Relaxed surfaces of SrRu2As2 (I4/mmm)

Miller indices refer to the conventional cell with roughly a = 4.2 Å, c = 11.2 Å. A slab's termination, or an adsorbate's site, needn't be the most stable one. Unless it was free, the lattice is the bulk crystal's, which may come from another functional.

A (001) slab (8 As, 8 Ru and 4 Sr atoms), relaxed in RPBE:
20
Lattice="5.974 0 0 0 5.974 0 0 0 27.019" pbc="T T F"
Sr 0 0 8.175
As 2.987 0 9.277
As 0 2.987 9.277
Ru 1.509 1.509 10.587
Ru 4.465 1.509 10.587
Ru 1.509 4.465 10.587
Ru 4.465 4.465 10.587
As 0 0 11.807
As 2.987 2.987 11.831
Sr 2.987 0 13.509
Sr 0 2.987 13.509
As 0 0 15.188
As 2.987 2.987 15.212
Ru 1.478 1.478 16.432
Ru 4.496 1.478 16.432
Ru 1.478 4.496 16.432
Ru 4.496 4.496 16.432
As 2.987 0 17.742
As 0 2.987 17.742
Sr 2.987 2.987 18.844

A (001) slab with H added as an adsorbate (16 As, 1 H, 16 Ru and 8 Sr atoms), relaxed in RPBE with the first 22 atoms held:
41
Lattice="5.974 5.974 0 -5.974 5.974 0 0 0 27.019" pbc="T T F"
Sr 0 0 6.925
Sr 0 5.974 6.925
As 0 2.987 8.027
As -2.987 5.974 8.027
As 2.987 5.974 8.027
As 0 8.961 8.027
Ru -1.509 1.509 9.337
Ru 1.509 1.509 9.337
Ru -4.465 4.465 9.337
Ru -1.509 4.465 9.337
Ru 1.509 4.465 9.337
Ru 4.465 4.465 9.337
Ru -1.509 7.483 9.337
Ru 1.509 7.483 9.337
As 0 0 10.557
As -2.987 2.987 10.581
As 2.987 2.987 10.581
As 0 5.974 10.557
Sr 0 2.987 12.259
Sr -2.987 5.974 12.259
Sr 2.987 5.974 12.259
Sr 0 8.961 12.259
As -5.968 5.974 13.938
As -0.009 5.974 13.915
As 2.962 3.011 13.963
As 2.962 8.937 13.963
Ru -1.506 4.485 15.143
Ru -1.506 7.463 15.143
Ru -1.481 1.487 15.161
Ru 1.468 1.507 15.188
Ru 1.468 10.441 15.188
Ru -1.481 10.461 15.161
Ru 1.457 4.545 15.285
Ru 1.457 7.403 15.285
H 0.917 5.974 16.246
As -0.035 2.987 16.514
As -2.996 5.974 16.467
As -0.035 8.96 16.514
As 3.151 5.974 16.578
Sr -3.003 3.008 17.613
Sr -3.003 8.94 17.613

A (001) slab with H added as an adsorbate (16 As, 1 H, 16 Ru and 8 Sr atoms), relaxed in RPBE with the first 22 atoms held:
41
Lattice="5.974 5.974 0 -5.974 5.974 0 0 0 27.019" pbc="T T F"
Sr 0 0 6.925
Sr 0 5.974 6.925
As 0 2.987 8.027
As -2.987 5.974 8.027
As 2.987 5.974 8.027
As 0 8.961 8.027
Ru -1.509 1.509 9.337
Ru 1.509 1.509 9.337
Ru -4.465 4.465 9.337
Ru -1.509 4.465 9.337
Ru 1.509 4.465 9.337
Ru 4.465 4.465 9.337
Ru -1.509 7.483 9.337
Ru 1.509 7.483 9.337
As 0 0 10.557
As -2.987 2.987 10.581
As 2.987 2.987 10.581
As 0 5.974 10.557
Sr 0 2.987 12.259
Sr -2.987 5.974 12.259
Sr 2.987 5.974 12.259
Sr 0 8.961 12.259
As -0.005 5.969 13.92
As 2.964 8.938 13.95
As 0.007 0.007 13.965
As 2.97 2.97 13.955
Ru -1.489 4.485 15.126
Ru 4.473 4.473 15.129
Ru 1.467 4.464 15.168
Ru -1.51 7.441 15.168
Ru 1.464 7.438 15.186
Ru 4.471 7.456 15.201
Ru 1.482 10.445 15.201
Ru 1.431 1.431 15.345
As -0.054 3.063 16.535
As -2.911 5.92 16.535
As 2.972 5.946 16.476
As -0.028 8.946 16.476
H 0.731 0.731 16.61
Sr 2.985 2.985 17.614
Sr 2.951 8.924 17.608

A (001) slab with H added as an adsorbate (16 As, 1 H, 16 Ru and 8 Sr atoms), relaxed in RPBE with the first 22 atoms held:
41
Lattice="5.974 5.974 0 -5.974 5.974 0 0 0 27.019" pbc="T T F"
Sr 0 0 6.925
Sr 0 5.974 6.925
As 0 2.987 8.027
As -2.987 5.974 8.027
As 2.987 5.974 8.027
As 0 8.961 8.027
Ru -1.509 1.509 9.337
Ru 1.509 1.509 9.337
Ru -4.465 4.465 9.337
Ru -1.509 4.465 9.337
Ru 1.509 4.465 9.337
Ru 4.465 4.465 9.337
Ru -1.509 7.483 9.337
Ru 1.509 7.483 9.337
As 0 0 10.557
As -2.987 2.987 10.581
As 2.987 2.987 10.581
As 0 5.974 10.557
Sr 0 2.987 12.259
Sr -2.987 5.974 12.259
Sr 2.987 5.974 12.259
Sr 0 8.961 12.259
As -2.987 2.985 13.93
As 2.988 2.987 13.94
As 0.001 5.973 13.916
As 5.974 5.973 13.916
Ru -4.489 4.488 15.15
Ru -1.484 4.488 15.15
Ru -1.484 1.483 15.151
Ru 1.483 4.491 15.153
Ru -4.491 7.455 15.152
Ru -1.481 7.455 15.152
Ru 1.485 7.457 15.151
Ru -1.482 10.465 15.153
As 0.005 2.986 16.43
As -2.986 5.977 16.429
As 2.988 5.968 16.432
As -0.004 8.96 16.431
Sr -2.986 2.987 17.649
Sr -2.987 8.957 17.968
H -2.991 8.922 20.174

A (001) slab with CH3 added as an adsorbate (16 As, 1 C, 3 H, 16 Ru and 8 Sr atoms), relaxed in RPBE with the first 22 atoms held:
44
Lattice="5.974 5.974 0 -5.974 5.974 0 0 0 27.019" pbc="T T F"
Sr 0 0 6.925
Sr 0 5.974 6.925
As 0 2.987 8.027
As -2.987 5.974 8.027
As 2.987 5.974 8.027
As 0 8.961 8.027
Ru -1.509 1.509 9.337
Ru 1.509 1.509 9.337
Ru -4.465 4.465 9.337
Ru -1.509 4.465 9.337
Ru 1.509 4.465 9.337
Ru 4.465 4.465 9.337
Ru -1.509 7.483 9.337
Ru 1.509 7.483 9.337
As 0 0 10.557
As -2.987 2.987 10.581
As 2.987 2.987 10.581
As 0 5.974 10.557
Sr 0 2.987 12.259
Sr -2.987 5.974 12.259
Sr 2.987 5.974 12.259
Sr 0 8.961 12.259
As 2.984 2.986 13.943
As -0.003 5.974 13.919
As 5.972 5.974 13.919
As 2.984 8.962 13.932
Ru 1.479 1.481 15.157
Ru -1.487 4.49 15.154
Ru 1.479 4.492 15.155
Ru 4.49 4.492 15.155
Ru -1.484 7.455 15.157
Ru 1.481 7.458 15.152
Ru 4.488 7.458 15.152
Ru 1.482 10.464 15.154
As 0.003 2.987 16.435
As -2.989 5.979 16.437
As 2.985 5.969 16.433
As -0.008 8.961 16.435
Sr 2.985 8.959 17.631
Sr 2.983 2.989 17.965
C 2.985 3.058 20.558
H 2.109 3.593 20.973
H -3.001 8.027 21.025
H -2.099 9.546 20.972

A (001) slab (16 As, 16 Ru and 8 Sr atoms), relaxed in RPBE with the first 22 atoms held:
40
Lattice="5.974 5.974 0 -5.974 5.974 0 0 0 27.019" pbc="T T F"
Sr 0 0 6.925
Sr 0 5.974 6.925
As 0 2.987 8.027
As -2.987 5.974 8.027
As 2.987 5.974 8.027
As 0 8.961 8.027
Ru -1.509 1.509 9.337
Ru 1.509 1.509 9.337
Ru -4.465 4.465 9.337
Ru -1.509 4.465 9.337
Ru 1.509 4.465 9.337
Ru 4.465 4.465 9.337
Ru -1.509 7.483 9.337
Ru 1.509 7.483 9.337
As 0 0 10.557
As -2.987 2.987 10.581
As 2.987 2.987 10.581
As 0 5.974 10.557
Sr 0 2.987 12.259
Sr -2.987 5.974 12.259
Sr 2.987 5.974 12.259
Sr 0 8.961 12.259
As 0 0 13.942
As 0 5.974 13.942
As -2.987 2.987 13.96
As 2.987 2.987 13.958
Ru -1.48 1.48 15.181
Ru 1.48 1.48 15.18
Ru -4.494 4.494 15.181
Ru -1.48 4.494 15.181
Ru 1.48 4.494 15.18
Ru 4.494 4.494 15.18
Ru -1.48 7.454 15.18
Ru 1.48 7.454 15.181
As 0.001 2.987 16.492
As -2.987 5.975 16.492
As 2.987 5.973 16.492
As 0 8.961 16.492
Sr -2.987 2.987 17.591
Sr 2.987 2.987 17.592
